Relaxed structures: P3221 SiO2(10-10) on P21/c Sr2B2O5(101)

3 cells of SiO2(10-10) on 1 of Sr2B2O5(101), with [0001] along [010]; the film is strained by −0.8% and −0.9% in the plane and +0.5% along its normal. The learned potential PET-MAD placed the film on the substrate, for up to three pairs of terminations. DFT then relaxed up to 6 Å on each side of the interface, with the rest of the substrate held and the rest of the film rigid, and the same atoms of each slab alone.

The interface (24 B, 150 O, 45 Si and 24 Sr atoms), relaxed in r2SCAN+rVV10:
243
Lattice="5.3353 0 0 0 14.5063 0 0 0 53.76" pbc="T T F"
Sr 2.316 1.509 7.326
Sr 0.432 8.915 7.411
O 4.33 10.715 8.083
O 3.526 14.148 8.094
O 0.409 0.541 8.223
O 3.634 3.136 8.294
O 4.114 7.587 8.288
B 4.852 14.014 8.291
B 3.022 6.789 8.443
B 2.725 4.126 8.508
B 0.073 11.396 8.534
O 1.399 3.883 8.618
O 3.294 5.431 8.603
O 1.784 7.341 8.569
O 0.1 12.792 8.714
O 1.244 10.739 8.825
Sr 3.052 9.409 9.79
Sr 5.205 2.282 9.943
Sr 0.224 5.843 9.871
Sr 2.188 13.259 10.024
O 3.579 0.937 11.223
O 4.205 4.116 11.331
O 4.799 7.733 11.338
O 1.223 0.699 11.423
B 2.355 1.454 11.43
O 2.11 2.861 11.543
B 2.857 4.104 11.471
O 4.761 10.042 11.55
O 3.782 12.13 11.454
O 2.048 5.186 11.622
B 0.216 8.837 11.557
B 4.957 11.451 11.574
O 1.561 8.9 11.727
O 0.796 12.054 11.808
Sr 4.854 14.068 12.835
Sr 2.909 7.126 12.977
Sr 2.426 10.833 13.143
Sr 0.482 3.891 13.286
O 4.517 5.903 14.378
O 3.74 9.045 14.431
O 3.176 12.738 14.538
O 3.22 0.552 14.591
O 4.203 2.664 14.603
B 0.372 6.5 14.604
B 5.088 9.104 14.586
B 3.039 1.961 14.659
O 1.536 5.796 14.659
O 0.552 7.909 14.672
O 0.508 10.229 14.724
B 2.42 13.863 14.677
O 1.073 13.922 14.832
O 1.849 2.558 14.884
Sr 3.149 4.57 15.977
Sr 5.094 12.134 16.119
Sr 0.241 1.335 16.285
Sr 2.186 8.899 16.428
O 3.486 10.911 17.52
O 4.263 14.053 17.573
O 4.827 3.24 17.68
O 4.783 5.56 17.732
O 3.8 7.673 17.745
B 2.296 11.508 17.745
B 2.916 14.112 17.727
B 0.248 4.365 17.818
B 4.964 6.969 17.8
O 1.132 10.805 17.801
O 2.116 12.917 17.814
O 2.16 0.731 17.866
O 1.595 4.424 17.973
O 0.819 7.566 18.026
Sr 4.854 9.578 19.118
Sr 2.909 2.636 19.261
Sr 2.426 6.343 19.427
Sr 0.482 13.907 19.569
O 4.549 1.44 20.537
O 3.714 4.559 20.748
O 3.116 10.513 20.693
O 4.186 12.568 20.719
B 0.372 2.058 20.827
O 3.136 8.216 20.812
B 3.008 11.904 20.848
O 1.543 1.379 20.925
O 0.532 3.459 20.949
B 5.047 4.648 20.997
B 2.371 9.333 20.968
O 1.853 12.526 21.197
O 0.45 5.744 21.313
O 1.04 9.394 21.261
Sr 3.197 0.033 21.999
Sr 4.934 7.797 22.559
Sr 2.208 4.231 22.667
Sr 0.248 11.366 22.76
O 5.049 13.584 23.284
O 3.167 6.374 23.425
O 3.784 9.808 23.587
B 0.473 0.117 23.689
O 4.88 1.251 23.823
O 4.302 3.566 23.808
O 1.772 0.148 23.987
B 5.09 2.568 24.187
B 2.321 7.018 24.218
O 1.968 8.352 24.248
B 2.7 9.582 24.301
O 0.895 2.781 24.983
O 2.026 10.58 25.034
O 1.649 6.179 25.153
Sr 3.661 13.841 25.374
O 0.051 12.196 25.625
Sr 3.931 5.177 25.672
O 4.871 7.54 25.798
Si 1.218 11.349 26.241
Si 0.893 7.038 26.402
Si 0.766 2.617 26.62
O 2.282 3.053 27.009
O 4.79 3.409 27.023
O 2.178 7.815 27.021
O 2.373 12.34 26.974
O 0.473 1.097 27.245
O 0.546 5.861 27.517
O 0.736 10.368 27.464
O 3.641 14.348 27.936
O 3.563 9.729 28.124
Si 3.078 12.857 28.345
Si 3.161 3.366 28.361
O 3.509 4.979 28.376
Si 2.969 8.251 28.351
Si 4.798 0.861 28.526
Si 4.897 10.524 28.563
O 4.414 12.057 28.73
Si 4.816 5.87 28.751
O 4.233 7.367 28.856
O 4.037 2.173 29.054
O 1.901 3.372 29.473
O 1.884 8.185 29.541
O 2.055 12.9 29.576
O 0.212 0.225 29.792
O 0.098 10.064 30.01
O 0.148 5.311 30.091
Si 1.315 4.31 30.628
Si 1.276 9.165 30.648
Si 1.34 13.919 30.611
O 2.443 0.426 31.211
O 2.483 5.259 31.216
O 2.441 10.131 31.212
O 0.672 3.413 31.816
O 0.672 8.249 31.816
O 0.672 13.084 31.816
O 3.618 2.474 32.384
O 3.618 7.31 32.384
O 3.618 12.145 32.384
Si 3.035 0.991 32.607
Si 3.035 5.826 32.607
Si 3.035 10.662 32.607
Si 4.824 3.408 32.916
Si 4.824 8.244 32.916
Si 4.824 13.079 32.916
O 4.239 0.056 33.14
O 4.239 4.891 33.14
O 4.239 9.726 33.14
O 1.854 0.997 33.709
O 1.854 5.832 33.709
O 1.854 10.667 33.709
O 0.075 2.863 34.313
O 0.075 7.698 34.313
O 0.075 12.534 34.313
Si 1.262 1.927 34.883
Si 1.262 6.762 34.883
Si 1.262 11.598 34.883
O 2.449 2.863 35.453
O 2.449 7.698 35.453
O 2.449 12.534 35.453
O 0.672 0.996 36.057
O 0.672 5.831 36.057
O 0.672 10.666 36.057
O 3.618 0.057 36.626
O 3.618 4.892 36.626
O 3.618 9.727 36.626
Si 3.035 3.409 36.849
Si 3.035 8.244 36.849
Si 3.035 13.079 36.849
Si 4.824 0.991 37.157
Si 4.824 5.826 37.157
Si 4.824 10.662 37.157
O 4.239 2.473 37.382
O 4.239 7.309 37.382
O 4.239 12.144 37.382
O 1.854 3.414 37.95
O 1.854 8.25 37.95
O 1.854 13.085 37.95
O 0.075 0.445 38.554
O 0.075 5.281 38.554
O 0.075 10.116 38.554
Si 1.262 4.344 39.124
Si 1.262 9.18 39.124
Si 1.262 14.015 39.124
O 2.449 0.445 39.694
O 2.449 5.28 39.694
O 2.449 10.116 39.694
O 0.672 3.413 40.299
O 0.672 8.249 40.299
O 0.672 13.084 40.299
O 3.618 2.474 40.867
O 3.618 7.31 40.867
O 3.618 12.145 40.867
Si 3.035 0.991 41.091
Si 3.035 5.826 41.091
Si 3.035 10.662 41.091
Si 4.832 3.413 41.4
Si 4.832 8.248 41.4
Si 4.832 13.084 41.4
O 4.233 0.056 41.643
O 4.233 4.891 41.643
O 4.233 9.727 41.643
O 1.814 0.959 42.161
O 1.814 5.795 42.161
O 1.814 10.63 42.161
O 0.149 2.912 42.785
O 0.149 7.747 42.785
O 0.149 12.582 42.785
Si 1.253 1.888 43.358
Si 1.253 6.723 43.358
Si 1.253 11.559 43.358
O 2.536 2.531 44.063
O 2.536 7.366 44.063
O 2.536 12.202 44.063
O 0.468 0.975 44.459
O 0.468 5.81 44.459
O 0.468 10.646 44.459
O 4.068 4.07 45.339
O 4.068 8.906 45.339
O 4.068 13.741 45.339
Si 4.622 0.674 45.439
Si 4.622 5.509 45.439
Si 4.622 10.345 45.439
Si 2.81 3.026 45.633
Si 2.81 7.861 45.633
Si 2.81 12.697 45.633
O 3.774 1.742 46.21
O 3.774 6.577 46.21
O 3.774 11.413 46.21
O 1.577 3.522 46.399
O 1.577 8.357 46.399
O 1.577 13.193 46.399

The strained slab of P3221 SiO2(10-10) alone (90 O and 45 Si atoms), relaxed in r2SCAN+rVV10:
135
Lattice="5.3353 0 0 0 14.5063 0 0 0 34.56" pbc="T T F"
O 0.832 6.63 6.642
O 0.285 12.089 6.77
Si 1.329 6.869 8.04
Si 1.091 11.916 8.03
O 2.566 3.194 8.473
O 5.281 3.606 8.504
O 2.553 7.809 8.512
O 2.429 12.686 8.48
Si 1.203 2.951 9.296
Si 3.872 3.653 9.301
O 0.672 10.952 9.268
O 0.699 6.281 9.399
O 0.796 1.388 9.519
O 3.715 0.166 9.648
O 3.599 9.903 9.673
O 3.668 5.166 9.825
Si 2.979 8.445 9.937
Si 2.983 13.257 9.886
Si 4.753 10.845 10.292
Si 4.762 1.142 10.384
Si 4.803 6.15 10.437
O 4.055 2.597 10.549
O 4.107 12.296 10.538
O 4.123 7.58 10.68
O 1.432 3.626 10.778
O 1.68 8.48 10.89
O 1.711 13.331 10.888
O 5.291 10.275 11.706
O 5.226 0.545 11.806
O 0.019 5.556 11.827
Si 1.161 4.444 12.147
Si 1.158 9.297 12.172
Si 1.166 14.125 12.18
O 2.395 0.512 12.712
O 2.451 5.248 12.708
O 2.401 10.171 12.714
O 0.642 3.446 13.316
O 0.642 8.281 13.316
O 0.642 13.116 13.316
O 3.588 2.506 13.885
O 3.588 7.342 13.885
O 3.588 12.177 13.885
Si 3.006 1.023 14.108
Si 3.006 5.858 14.108
Si 3.006 10.694 14.108
Si 4.794 3.441 14.417
Si 4.794 8.276 14.417
Si 4.794 13.111 14.417
O 4.21 0.088 14.641
O 4.21 4.923 14.641
O 4.21 9.759 14.641
O 1.824 1.029 15.21
O 1.824 5.864 15.21
O 1.824 10.7 15.21
O 0.046 2.895 15.814
O 0.046 7.731 15.814
O 0.046 12.566 15.814
Si 1.232 1.959 16.383
Si 1.232 6.794 16.383
Si 1.232 11.63 16.383
O 2.419 2.895 16.953
O 2.419 7.73 16.953
O 2.419 12.566 16.953
O 0.642 1.028 17.558
O 0.642 5.863 17.558
O 0.642 10.699 17.558
O 3.588 0.089 18.127
O 3.588 4.924 18.127
O 3.588 9.76 18.127
Si 3.006 3.441 18.35
Si 3.006 8.276 18.35
Si 3.006 13.112 18.35
Si 4.794 1.023 18.658
Si 4.794 5.858 18.658
Si 4.794 10.694 18.658
O 4.21 2.506 18.883
O 4.21 7.341 18.883
O 4.21 12.176 18.883
O 1.824 3.446 19.451
O 1.824 8.282 19.451
O 1.824 13.117 19.451
O 0.046 0.477 20.055
O 0.046 5.313 20.055
O 0.046 10.148 20.055
Si 1.232 4.377 20.625
Si 1.232 9.212 20.625
Si 1.232 14.047 20.625
O 2.419 0.477 21.195
O 2.419 5.312 21.195
O 2.419 10.148 21.195
O 0.642 3.446 21.8
O 0.642 8.281 21.8
O 0.642 13.116 21.8
O 3.588 2.506 22.368
O 3.588 7.342 22.368
O 3.588 12.177 22.368
Si 3.006 1.023 22.591
Si 3.006 5.858 22.591
Si 3.006 10.694 22.591
Si 4.802 3.445 22.901
Si 4.802 8.28 22.901
Si 4.802 13.116 22.901
O 4.204 0.088 23.144
O 4.204 4.923 23.144
O 4.204 9.759 23.144
O 1.785 0.991 23.662
O 1.785 5.827 23.662
O 1.785 10.662 23.662
O 0.119 2.944 24.285
O 0.119 7.779 24.285
O 0.119 12.615 24.285
Si 1.223 1.92 24.858
Si 1.223 6.755 24.858
Si 1.223 11.591 24.858
O 2.506 2.563 25.564
O 2.506 7.398 25.564
O 2.506 12.234 25.564
O 0.438 1.007 25.96
O 0.438 5.843 25.96
O 0.438 10.678 25.96
O 4.039 4.103 26.84
O 4.039 8.938 26.84
O 4.039 13.774 26.84
Si 4.592 0.706 26.94
Si 4.592 5.542 26.94
Si 4.592 10.377 26.94
Si 2.78 3.058 27.134
Si 2.78 7.894 27.134
Si 2.78 12.729 27.134
O 3.744 1.774 27.711
O 3.744 6.61 27.711
O 3.744 11.445 27.711
O 1.548 3.554 27.9
O 1.548 8.389 27.9
O 1.548 13.225 27.9

The interface (24 B, 150 O, 45 Si and 24 Sr atoms), relaxed in r2SCAN+rVV10:
243
Lattice="5.3353 0 0 0 14.5063 0 0 0 56" pbc="T T F"
Sr 2.316 1.509 7.455
Sr 0.432 8.915 7.54
O 4.33 10.715 8.212
O 3.526 14.148 8.223
O 0.409 0.541 8.352
O 3.634 3.136 8.423
O 4.114 7.587 8.417
B 4.852 14.014 8.419
B 2.725 4.126 8.637
B 3.022 6.789 8.572
O 1.399 3.883 8.747
O 3.294 5.431 8.732
O 1.784 7.341 8.697
B 0.073 11.396 8.663
O 0.1 12.792 8.843
O 1.244 10.739 8.954
Sr 3.052 9.409 9.919
Sr 0.224 5.843 10
Sr 5.205 2.282 10.071
Sr 2.188 13.259 10.153
O 3.579 0.937 11.352
O 4.205 4.116 11.46
O 4.799 7.733 11.466
O 1.223 0.699 11.552
B 2.355 1.454 11.559
B 2.857 4.104 11.6
O 3.782 12.13 11.582
O 2.11 2.861 11.671
B 0.216 8.837 11.685
O 4.761 10.042 11.678
B 4.957 11.451 11.703
O 2.048 5.186 11.75
O 1.561 8.9 11.855
O 0.796 12.054 11.937
Sr 4.854 14.068 12.964
Sr 2.909 7.126 13.106
Sr 2.426 10.833 13.272
Sr 0.482 3.891 13.415
O 4.517 5.903 14.507
O 3.74 9.045 14.559
O 3.22 0.552 14.719
O 4.203 2.664 14.732
B 0.372 6.5 14.732
B 5.088 9.104 14.714
O 3.176 12.738 14.667
B 3.039 1.961 14.787
O 1.536 5.796 14.788
O 0.552 7.909 14.801
B 2.42 13.863 14.805
O 0.508 10.229 14.853
O 1.849 2.558 15.013
O 1.073 13.922 14.96
Sr 3.149 4.57 16.105
Sr 5.094 12.134 16.248
Sr 0.241 1.335 16.414
Sr 2.186 8.899 16.556
O 3.486 10.911 17.648
O 4.263 14.053 17.701
O 4.827 3.24 17.809
B 0.248 4.365 17.947
O 4.783 5.56 17.861
B 4.964 6.969 17.929
O 3.8 7.673 17.873
O 1.132 10.805 17.93
B 2.296 11.508 17.874
O 2.116 12.917 17.942
B 2.916 14.112 17.856
O 2.16 0.731 17.994
O 1.595 4.424 18.102
O 0.819 7.566 18.155
Sr 4.854 9.578 19.247
Sr 2.909 2.636 19.389
Sr 2.426 6.343 19.555
Sr 0.482 13.907 19.698
O 3.813 4.559 20.812
O 4.508 1.44 20.865
O 3.234 8.29 20.903
O 3.192 10.62 20.919
B 5.157 4.618 21.01
B 2.439 9.39 21.027
O 4.102 12.766 21.016
O 1.538 1.3 21.138
B 0.375 2.004 21.076
O 0.595 3.41 21.135
B 2.961 12.017 21.057
O 0.589 5.72 21.161
O 1.09 9.396 21.15
O 1.761 12.569 21.33
Sr 3.129 0.078 22.494
Sr 5.182 7.672 22.59
Sr 0.072 11.219 22.613
Sr 2.357 4.294 22.74
O 3.513 6.301 23.779
O 4.085 9.44 23.848
B 2.744 9.422 23.937
O 1.975 10.541 23.878
B 2.291 6.834 24.066
O 1.994 8.191 24.07
O 4.751 13.144 24.144
O 3.978 3.14 24.209
O 1.222 5.98 24.204
B 0.215 14.216 24.421
O 4.793 0.936 24.507
O 1.553 14.219 24.51
B 4.547 2.192 24.958
Sr 2.792 12.216 25.238
Sr 4.749 5.138 25.453
O 4.891 2.576 26.305
O 2.719 10.651 27.027
O 3.207 5.501 27.162
O 0.293 11.756 27.41
O 1.722 1.728 27.503
O 3.522 13.909 27.456
O 0.874 6.707 27.641
Si 0.362 2.643 27.691
O 0.913 4.168 27.881
Si 1.928 5.424 28.023
Si 1.506 10.742 27.982
Si 2.232 0.302 28.114
Si 4.88 13.063 28.067
O 0.61 9.335 28.22
O 0.821 14.032 28.214
Si 0.109 7.885 28.314
O 4.636 2.414 28.947
O 4.187 7.569 29.19
O 2.107 10.992 29.525
O 4.345 12.536 29.466
O 2.688 0.686 29.608
O 2.281 5.718 29.615
Si 3.79 1.72 30.184
Si 3.537 6.496 30.26
Si 3.492 11.45 30.263
O 4.893 0.778 30.85
O 4.715 5.54 30.795
O 4.539 10.304 30.794
O 2.986 2.599 31.331
O 2.997 7.429 31.447
O 3.048 12.294 31.55
O 0.608 8.389 31.93
O 0.595 3.54 31.971
O 0.58 13.183 31.99
Si 0.022 0.16 32.234
Si 5.333 5.014 32.203
Si 5.304 9.871 32.17
Si 1.792 2.598 32.514
Si 1.792 7.433 32.514
Si 1.792 12.269 32.514
O 1.207 1.115 32.739
O 1.207 5.95 32.739
O 1.207 10.786 32.739
O 4.157 0.174 33.308
O 4.157 5.01 33.308
O 4.157 9.845 33.308
O 2.378 3.143 33.912
O 2.378 7.979 33.912
O 2.378 12.814 33.912
Si 3.565 4.079 34.481
Si 3.565 8.915 34.481
Si 3.565 13.75 34.481
O 4.752 3.143 35.051
O 4.752 7.979 35.051
O 4.752 12.814 35.051
O 2.975 0.175 35.656
O 2.975 5.011 35.656
O 2.975 9.846 35.656
O 0.585 1.114 36.224
O 0.585 5.95 36.224
O 0.585 10.785 36.224
Si 0.003 2.598 36.448
Si 0.003 7.433 36.448
Si 0.003 12.268 36.448
Si 1.792 0.18 36.756
Si 1.792 5.015 36.756
Si 1.792 9.851 36.756
O 1.207 3.533 36.981
O 1.207 8.368 36.981
O 1.207 13.204 36.981
O 4.157 2.592 37.549
O 4.157 7.427 37.549
O 4.157 12.263 37.549
O 2.378 0.725 38.153
O 2.378 5.561 38.153
O 2.378 10.396 38.153
Si 3.565 1.662 38.723
Si 3.565 6.497 38.723
Si 3.565 11.333 38.723
O 4.752 0.726 39.293
O 4.752 5.561 39.293
O 4.752 10.397 39.293
O 2.975 2.593 39.898
O 2.975 7.428 39.898
O 2.975 12.264 39.898
O 0.585 3.532 40.466
O 0.585 8.367 40.466
O 0.585 13.203 40.466
Si 0.003 0.18 40.689
Si 0.003 5.015 40.689
Si 0.003 9.851 40.689
Si 1.792 2.598 40.998
Si 1.792 7.433 40.998
Si 1.792 12.269 40.998
O 1.207 1.115 41.222
O 1.207 5.95 41.222
O 1.207 10.786 41.222
O 4.157 0.174 41.791
O 4.157 5.01 41.791
O 4.157 9.845 41.791
O 2.374 3.142 42.398
O 2.374 7.978 42.398
O 2.374 12.813 42.398
Si 3.554 4.088 42.962
Si 3.554 8.923 42.962
Si 3.554 13.758 42.962
O 4.738 3.162 43.559
O 4.738 7.998 43.559
O 4.738 12.833 43.559
O 2.953 0.191 44.129
O 2.953 5.026 44.129
O 2.953 9.861 44.129
O 0.561 1.123 44.744
O 0.561 5.959 44.744
O 0.561 10.794 44.744
Si 5.325 2.616 44.952
Si 5.325 7.451 44.952
Si 5.325 12.287 44.952
Si 1.783 0.192 45.239
Si 1.783 5.028 45.239
Si 1.783 9.863 45.239
O 1.196 3.548 45.482
O 1.196 8.384 45.482
O 1.196 13.219 45.482
O 4.13 2.577 46.053
O 4.13 7.412 46.053
O 4.13 12.248 46.053
O 2.392 0.732 46.634
O 2.392 5.568 46.634
O 2.392 10.403 46.634
Si 3.659 1.539 47.202
Si 3.659 6.375 47.202
Si 3.659 11.21 47.202
O 4.337 1.301 48.524
O 4.337 6.136 48.524
O 4.337 10.972 48.524

The strained slab of P3221 SiO2(10-10) alone (90 O and 45 Si atoms), relaxed in r2SCAN+rVV10:
135
Lattice="5.3353 0 0 0 14.5063 0 0 0 35.84" pbc="T T F"
O 2.548 5.309 7.084
O 1.589 11.27 7.536
O 3.618 1.825 7.711
O 0.383 6.92 7.756
O 0.883 1.709 7.863
Si 1.376 5.539 8.038
O 3.798 9.327 7.989
O 0.218 4.265 8.063
Si 4.998 2.758 8.247
Si 2.28 1.086 8.347
Si 2.369 10.016 8.341
O 1.993 13.859 8.298
Si 5.077 8.18 8.501
Si 1.407 12.419 8.701
O 1.098 9.138 8.825
O 2.737 11.35 9.52
O 5.306 12.357 9.569
O 2.113 5.876 9.656
O 4.662 2.753 9.833
O 4.281 7.629 9.757
O 2.46 1.188 9.951
Si 3.39 6.468 10.467
Si 4.05 11.736 10.561
Si 3.741 1.812 10.714
O 4.512 5.452 11.13
O 4.692 0.579 11.167
O 4.729 10.414 11.152
O 2.913 7.396 11.732
O 3.087 12.388 11.735
O 3.117 2.617 11.939
O 0.618 3.546 12.293
O 0.576 8.369 12.329
O 0.588 13.174 12.306
Si 5.296 5.028 12.486
Si 5.33 9.829 12.55
Si 0.009 0.167 12.563
Si 1.793 2.592 12.851
Si 1.793 7.428 12.851
Si 1.793 12.263 12.851
O 1.209 1.11 13.075
O 1.209 5.945 13.075
O 1.209 10.78 13.075
O 4.158 0.169 13.644
O 4.158 5.004 13.644
O 4.158 9.84 13.644
O 2.38 3.138 14.248
O 2.38 7.973 14.248
O 2.38 12.809 14.248
Si 3.567 4.074 14.818
Si 3.567 8.909 14.818
Si 3.567 13.745 14.818
O 4.753 3.138 15.388
O 4.753 7.974 15.388
O 4.753 12.809 15.388
O 2.977 0.17 15.992
O 2.977 5.005 15.992
O 2.977 9.841 15.992
O 0.587 1.109 16.561
O 0.587 5.944 16.561
O 0.587 10.78 16.561
Si 0.004 2.592 16.784
Si 0.004 7.428 16.784
Si 0.004 12.263 16.784
Si 1.793 0.175 17.092
Si 1.793 5.01 17.092
Si 1.793 9.845 17.092
O 1.209 3.527 17.317
O 1.209 8.363 17.317
O 1.209 13.198 17.317
O 4.158 2.587 17.886
O 4.158 7.422 17.886
O 4.158 12.257 17.886
O 2.38 0.72 18.49
O 2.38 5.556 18.49
O 2.38 10.391 18.49
Si 3.567 1.656 19.059
Si 3.567 6.492 19.059
Si 3.567 11.327 19.059
O 4.753 0.72 19.629
O 4.753 5.556 19.629
O 4.753 10.391 19.629
O 2.977 2.587 20.234
O 2.977 7.423 20.234
O 2.977 12.258 20.234
O 0.587 3.526 20.802
O 0.587 8.362 20.802
O 0.587 13.197 20.802
Si 0.004 0.174 21.026
Si 0.004 5.01 21.026
Si 0.004 9.845 21.026
Si 1.793 2.592 21.334
Si 1.793 7.428 21.334
Si 1.793 12.263 21.334
O 1.209 1.11 21.558
O 1.209 5.945 21.558
O 1.209 10.78 21.558
O 4.158 0.169 22.127
O 4.158 5.004 22.127
O 4.158 9.84 22.127
O 2.376 3.137 22.735
O 2.376 7.972 22.735
O 2.376 12.808 22.735
Si 3.556 4.082 23.298
Si 3.556 8.918 23.298
Si 3.556 13.753 23.298
O 4.74 3.157 23.896
O 4.74 7.992 23.896
O 4.74 12.828 23.896
O 2.955 0.185 24.465
O 2.955 5.021 24.465
O 2.955 9.856 24.465
O 0.562 1.118 25.081
O 0.562 5.954 25.081
O 0.562 10.789 25.081
Si 5.327 2.611 25.288
Si 5.327 7.446 25.288
Si 5.327 12.281 25.288
Si 1.785 0.187 25.575
Si 1.785 5.022 25.575
Si 1.785 9.858 25.575
O 1.197 3.543 25.818
O 1.197 8.379 25.818
O 1.197 13.214 25.818
O 4.131 2.571 26.389
O 4.131 7.407 26.389
O 4.131 12.242 26.389
O 2.394 0.727 26.971
O 2.394 5.562 26.971
O 2.394 10.398 26.971
Si 3.66 1.534 27.539
Si 3.66 6.369 27.539
Si 3.66 11.205 27.539
O 4.338 1.296 28.861
O 4.338 6.131 28.861
O 4.338 10.966 28.861
